Relaxed structures: R-3m RbTmS2(0001) on P21/m Zn3Mo2O9(001)

4 cells of RbTmS2(0001) on 1 of Zn3Mo2O9(001), with [1-100] along [010]; the film is strained by +2.8% and −3.0% in the plane and −0.1% along its normal. The learned potential PET-MAD placed the film on the substrate, for up to three pairs of terminations. DFT then relaxed up to 6 Å on each side of the interface, with the rest of the substrate held and the rest of the film rigid, and the same atoms of each slab alone.

The interface (12 Mo, 54 O, 12 Rb, 24 S, 12 Tm and 18 Zn atoms), relaxed in r2SCAN+rVV10:
132
Lattice="7.0909 0 0 0 7.7214 0 0 0 60.48" pbc="T T F"
O 5.31 1.805 6.836
O 1.774 5.267 6.775
O 5.32 4.227 8.278
Mo 5.317 2.444 8.394
Mo 1.773 5.644 8.413
O 0.24 6.542 8.819
O 3.308 6.542 8.82
Zn 5.317 5.953 8.989
O 3.802 1.856 9.216
O 6.835 1.854 9.21
O 1.773 4.128 9.35
Zn 1.772 2.271 9.454
Zn 3.556 0.105 10.521
Zn 7.076 0.112 10.519
O 5.318 7.033 10.584
O 1.774 0.823 10.713
O 5.316 3.938 11.782
Zn 5.317 5.869 12.149
O 0.345 6.164 12.089
O 3.201 6.163 12.088
O 3.889 1.473 12.274
O 6.748 1.477 12.269
Zn 1.773 1.754 12.414
O 1.773 3.695 12.547
Mo 5.318 2.427 12.704
Mo 1.773 5.428 12.841
O 5.318 5.999 14.074
O 1.773 1.165 14.231
O 5.318 2.796 14.422
O 1.773 5.683 14.578
Mo 5.318 6.253 15.812
Mo 1.773 1.534 15.949
O 5.318 0.266 16.106
Zn 5.318 2.194 16.279
O 0.34 2.492 16.389
O 3.205 2.492 16.389
Zn 1.773 5.821 16.514
O 3.886 5.502 16.554
O 6.75 5.502 16.554
O 1.773 0.023 16.857
O 5.318 3.13 17.989
Zn 0 3.894 18.036
Zn 3.545 3.894 18.036
O 1.773 4.658 18.082
O 5.318 0.044 19.214
O 0.341 2.286 19.517
O 3.205 2.286 19.517
Zn 5.318 1.967 19.557
O 3.886 5.296 19.682
O 6.751 5.296 19.682
Zn 1.773 5.594 19.792
O 1.773 7.522 19.965
Mo 5.318 6.254 20.122
Mo 1.773 1.534 20.259
O 5.318 2.105 21.493
O 1.773 4.992 21.649
O 5.318 6.623 21.84
O 1.773 1.789 21.997
Mo 5.318 2.359 23.231
Mo 1.773 5.361 23.367
O 5.313 4.082 23.647
Zn 5.32 6.029 23.653
O 0.342 6.319 23.812
O 3.204 6.332 23.795
Zn 1.772 1.94 23.891
O 3.891 1.589 23.965
O 6.744 1.601 23.975
O 1.775 3.856 24.322
O 5.332 6.951 25.383
Zn 3.542 0.004 25.46
Zn 7.085 0.014 25.498
O 1.755 0.786 25.47
Zn 5.346 5.591 26.697
O 3.246 6.028 26.804
Zn 1.74 1.999 26.929
O 0.293 6.06 26.982
O 3.816 1.433 27.062
O 6.805 1.451 27.179
O 5.271 3.945 27.542
Mo 1.818 5.429 27.724
Mo 5.273 2.178 27.829
O 1.826 3.634 27.813
O 1.996 6.021 29.316
O 5.122 1.904 29.505
Rb 3.41 3.928 31.249
Rb 3.425 0.085 31.26
S 4.636 5.865 33.435
S 1.119 0.08 33.459
S 4.629 2.01 33.46
S 1.12 3.933 33.455
Tm 5.882 0.077 34.844
Tm 5.882 3.937 34.846
Tm 2.304 2.006 34.905
Tm 2.303 5.867 34.896
S 7.05 2.006 36.348
S 7.052 5.867 36.343
S 3.534 0.072 36.356
S 3.533 3.941 36.358
Rb 1.215 0.076 38.688
Rb 4.76 2.006 38.688
Rb 1.215 3.937 38.688
Rb 4.76 5.867 38.688
S 5.922 0.076 41.032
S 2.377 2.007 41.032
S 5.922 3.937 41.032
S 2.377 5.867 41.032
Tm 3.579 0.076 42.487
Tm 0.033 2.006 42.487
Tm 3.579 3.937 42.487
Tm 0.033 5.867 42.487
S 1.233 0.076 43.943
S 4.779 2.006 43.943
S 1.233 3.937 43.943
S 4.779 5.867 43.943
Rb 5.942 0.076 46.287
Rb 2.397 2.006 46.287
Rb 5.942 3.937 46.287
Rb 2.397 5.867 46.287
S 3.616 0.076 48.605
S 0.104 2.007 48.606
S 3.616 3.937 48.605
S 0.104 5.867 48.606
Tm 1.274 0.073 50.149
Tm 4.861 2.003 50.089
Tm 1.274 3.934 50.149
Tm 4.861 5.864 50.089
S 6.043 0.075 51.601
S 2.517 2.006 51.623
S 6.043 3.936 51.601
S 2.517 5.866 51.623
Rb 3.766 0.074 53.685
Rb 3.766 3.935 53.685

The strained slab of R-3m RbTmS2(0001) alone (12 Rb, 24 S and 12 Tm atoms), relaxed in r2SCAN+rVV10:
48
Lattice="7.0909 0 0 0 7.7214 0 0 0 35.84" pbc="T T F"
Rb 3.403 0.071 6.837
Rb 3.403 3.931 6.837
S 1.12 0.071 8.867
S 4.656 2.001 8.851
S 1.12 3.932 8.867
S 4.656 5.862 8.851
Tm 5.896 0.071 10.287
Tm 2.298 2.001 10.341
Tm 5.896 3.932 10.287
Tm 2.298 5.862 10.341
S 3.544 0.071 11.769
S 7.058 2.001 11.77
S 3.544 3.932 11.769
S 7.058 5.862 11.77
Rb 1.223 0.071 14.122
Rb 4.768 2.001 14.122
Rb 1.223 3.931 14.122
Rb 4.768 5.862 14.122
S 5.93 0.071 16.466
S 2.385 2.001 16.466
S 5.93 3.932 16.466
S 2.385 5.862 16.466
Tm 3.587 0.071 17.921
Tm 0.041 2.001 17.921
Tm 3.587 3.932 17.921
Tm 0.041 5.862 17.921
S 1.241 0.071 19.376
S 4.787 2.001 19.376
S 1.241 3.931 19.376
S 4.787 5.862 19.376
Rb 5.95 0.071 21.72
Rb 2.405 2.001 21.72
Rb 5.95 3.931 21.72
Rb 2.405 5.862 21.72
S 3.624 0.071 24.039
S 0.112 2.002 24.04
S 3.624 3.932 24.039
S 0.112 5.862 24.04
Tm 4.869 1.998 25.522
Tm 4.869 5.859 25.522
Tm 1.282 0.068 25.583
Tm 1.282 3.928 25.583
S 6.051 0.07 27.034
S 6.051 3.931 27.034
S 2.525 2 27.057
S 2.525 5.861 27.057
Rb 3.774 0.069 29.118
Rb 3.774 3.93 29.118

The interface (12 Mo, 54 O, 12 Rb, 24 S, 12 Tm and 18 Zn atoms), relaxed in r2SCAN+rVV10:
132
Lattice="7.0909 0 0 0 7.7214 0 0 0 60.48" pbc="T T F"
O 5.316 3.381 7.462
O 1.771 4.559 7.538
Zn 3.543 3.959 7.619
Zn 7.089 3.959 7.62
O 5.312 0.161 8.588
Zn 5.316 2.074 8.892
O 0.332 2.291 8.892
O 3.212 2.291 8.893
O 3.875 5.458 9.104
O 6.758 5.463 9.099
Zn 1.77 5.648 9.14
O 1.772 7.57 9.295
Mo 5.315 6.405 9.531
Mo 1.772 1.564 9.633
O 5.317 2.199 10.859
O 1.774 5.049 11.02
O 5.317 6.798 11.242
O 1.771 1.802 11.368
Mo 5.318 2.426 12.594
Mo 1.773 5.428 12.73
O 5.318 4.16 12.887
Zn 5.318 6.088 13.061
O 0.34 6.386 13.171
O 3.205 6.386 13.171
O 3.886 1.674 13.336
O 6.75 1.674 13.336
Zn 1.773 1.994 13.296
O 1.773 3.917 13.639
Zn 0 0.067 14.817
Zn 3.545 0.067 14.817
O 5.318 7.024 14.771
O 1.773 0.83 14.864
O 5.318 3.938 15.995
Zn 5.318 5.861 16.338
O 0.341 6.18 16.299
O 3.205 6.18 16.299
O 3.886 1.468 16.464
O 6.751 1.468 16.464
Zn 1.773 1.767 16.573
O 1.773 3.695 16.747
Mo 5.318 2.427 16.904
Mo 1.773 5.428 17.041
O 5.318 5.999 18.275
O 1.773 1.165 18.431
O 5.318 2.796 18.622
O 1.773 5.683 18.779
Mo 5.318 6.253 20.012
Mo 1.773 1.534 20.149
O 5.318 0.266 20.306
Zn 5.318 2.194 20.48
O 0.34 2.492 20.589
O 3.205 2.492 20.589
Zn 1.773 5.821 20.715
O 3.886 5.502 20.755
O 6.75 5.502 20.755
O 1.773 0.023 21.058
O 5.318 3.13 22.19
Zn 0 3.894 22.236
Zn 3.545 3.894 22.236
O 1.773 4.658 22.282
O 5.318 0.044 23.414
O 0.348 2.237 23.633
O 3.223 2.251 23.68
Zn 5.328 1.969 23.768
O 3.876 5.282 23.932
O 6.743 5.28 23.887
Zn 1.766 5.524 24.052
O 1.788 7.465 24.054
Mo 5.319 6.255 24.314
Mo 1.777 1.469 24.353
O 5.388 2.115 25.724
O 1.681 5.044 25.961
O 5.356 6.667 26.034
O 1.743 1.707 26.088
Mo 5.351 2.209 27.48
Mo 1.725 5.309 27.702
Zn 5.224 5.827 27.739
O 5.296 3.919 27.936
Zn 1.865 1.888 27.977
O 3.852 1.48 28.108
O 3.251 6.153 28.089
O 6.86 1.558 28.206
O 0.182 6.084 28.224
O 1.776 3.73 28.507
Rb 6.748 3.818 30.655
Rb 6.646 7.67 30.681
S 0.852 1.87 32.772
S 4.414 3.806 32.779
S 0.848 5.741 32.787
S 4.396 7.663 32.804
Tm 5.591 1.877 34.24
Tm 2.094 3.806 34.183
Tm 5.594 5.733 34.243
Tm 2.085 7.664 34.197
S 3.258 1.878 35.683
S 6.831 3.802 35.685
S 3.258 5.731 35.686
S 6.825 7.668 35.69
Rb 0.965 1.874 38.026
Rb 4.51 3.805 38.026
Rb 0.965 5.735 38.026
Rb 4.51 7.665 38.026
S 5.672 1.875 40.37
S 2.127 3.805 40.37
S 5.672 5.735 40.37
S 2.127 7.666 40.37
Tm 3.329 1.875 41.825
Tm 6.874 3.805 41.825
Tm 3.329 5.735 41.825
Tm 6.874 7.665 41.825
S 0.983 1.874 43.28
S 4.529 3.805 43.28
S 0.983 5.735 43.28
S 4.529 7.665 43.28
Rb 5.692 1.874 45.624
Rb 2.147 3.805 45.624
Rb 5.692 5.735 45.624
Rb 2.147 7.665 45.624
S 3.4 1.875 47.944
S 6.912 3.805 47.943
S 3.4 5.735 47.944
S 6.912 7.666 47.943
Tm 1.066 1.871 49.426
Tm 1.066 5.732 49.426
Tm 4.569 3.802 49.487
Tm 4.569 7.662 49.487
S 2.248 3.804 50.938
S 2.248 7.665 50.938
S 5.812 1.874 50.961
S 5.812 5.734 50.961
Rb 7.062 3.803 53.022
Rb 7.062 7.664 53.022

The interface (12 Mo, 54 O, 12 Rb, 24 S, 12 Tm and 18 Zn atoms), relaxed in r2SCAN+rVV10:
132
Lattice="7.0909 0 0 0 7.7214 0 0 0 60.48" pbc="T T F"
O 5.319 0.203 7.53
O 0.253 2.396 7.883
O 3.292 2.394 7.876
O 3.792 5.528 7.881
O 6.844 5.529 7.884
Zn 5.316 2.044 8.062
O 1.771 7.71 8.11
Zn 1.771 5.798 8.223
Mo 5.317 6.35 8.325
Mo 1.773 1.704 8.517
O 5.31 2.271 9.954
O 1.778 5.024 9.981
O 5.315 6.626 10.066
O 1.776 1.819 10.277
Mo 5.319 2.496 11.683
Mo 1.774 5.426 11.693
O 5.325 4.222 11.981
Zn 5.318 6.159 11.961
O 0.344 6.393 12.106
O 3.205 6.393 12.108
Zn 1.773 1.985 12.225
O 3.878 1.727 12.379
O 6.761 1.722 12.37
O 1.773 3.917 12.593
O 5.318 7.024 13.725
Zn 0 0.067 13.771
Zn 3.545 0.067 13.771
O 1.773 0.83 13.818
O 5.318 3.938 14.95
Zn 5.318 5.861 15.292
O 0.341 6.18 15.253
O 3.205 6.18 15.253
O 3.886 1.468 15.418
O 6.751 1.468 15.418
Zn 1.773 1.767 15.527
O 1.773 3.695 15.701
Mo 5.318 2.427 15.858
Mo 1.773 5.428 15.995
O 5.318 5.999 17.229
O 1.773 1.165 17.385
O 5.318 2.796 17.576
O 1.773 5.683 17.733
Mo 5.318 6.253 18.966
Mo 1.773 1.534 19.103
O 5.318 0.266 19.26
Zn 5.318 2.194 19.434
O 0.34 2.492 19.543
O 3.205 2.492 19.543
O 3.886 5.502 19.708
O 6.75 5.502 19.708
Zn 1.773 5.821 19.669
O 1.773 0.023 20.012
O 5.318 3.13 21.144
Zn 0 3.894 21.19
Zn 3.545 3.894 21.19
O 1.773 4.658 21.236
O 5.318 0.044 22.368
Zn 5.318 1.967 22.711
O 0.341 2.286 22.671
O 3.205 2.286 22.671
O 3.886 5.296 22.836
O 6.751 5.296 22.836
Zn 1.773 5.594 22.946
O 1.773 7.522 23.12
Mo 5.318 6.254 23.277
Mo 1.773 1.534 23.413
O 5.327 2.181 24.637
O 1.769 4.904 24.798
O 5.327 6.646 24.987
O 1.769 1.793 25.148
Mo 5.335 2.45 26.365
Mo 1.785 5.296 26.511
O 5.386 4.165 26.698
Zn 5.378 6.086 26.867
O 3.233 6.248 26.928
O 0.378 6.285 26.947
O 6.75 1.68 27.118
O 3.864 1.766 27.112
Zn 1.726 1.925 27.089
O 1.778 3.835 27.512
Zn 3.595 0.102 28.26
Zn 7.082 0.061 28.486
O 5.326 7.152 28.469
O 1.792 0.632 28.563
Rb 2.489 2.533 30.595
Rb 2.553 6.17 30.671
S 3.775 0.498 32.664
S 0.238 2.428 32.712
S 3.785 4.346 32.75
S 0.244 6.282 32.695
Tm 5.019 2.415 34.121
Tm 5.017 6.29 34.117
Tm 1.435 0.496 34.15
Tm 1.426 4.351 34.187
S 6.193 0.489 35.605
S 2.664 2.414 35.612
S 6.186 4.357 35.611
S 2.665 6.294 35.607
Rb 3.895 0.493 37.951
Rb 0.35 2.423 37.951
Rb 3.895 4.354 37.951
Rb 0.35 6.284 37.951
S 1.512 0.493 40.295
S 5.057 2.424 40.295
S 1.512 4.354 40.295
S 5.057 6.284 40.295
Tm 6.259 0.493 41.75
Tm 2.714 2.424 41.75
Tm 6.259 4.354 41.75
Tm 2.714 6.284 41.75
S 3.913 0.493 43.205
S 0.368 2.423 43.205
S 3.913 4.354 43.205
S 0.368 6.284 43.205
Rb 1.531 0.493 45.549
Rb 5.077 2.423 45.549
Rb 1.531 4.354 45.549
Rb 5.077 6.284 45.549
S 6.33 0.493 47.869
S 2.751 2.424 47.868
S 6.33 4.354 47.869
S 2.751 6.284 47.868
Tm 3.996 0.49 49.351
Tm 0.409 2.421 49.412
Tm 3.996 4.351 49.351
Tm 0.409 6.281 49.412
S 1.652 0.492 50.886
S 5.178 2.423 50.863
S 1.652 4.353 50.886
S 5.178 6.284 50.863
Rb 2.901 2.422 52.947
Rb 2.901 6.282 52.947
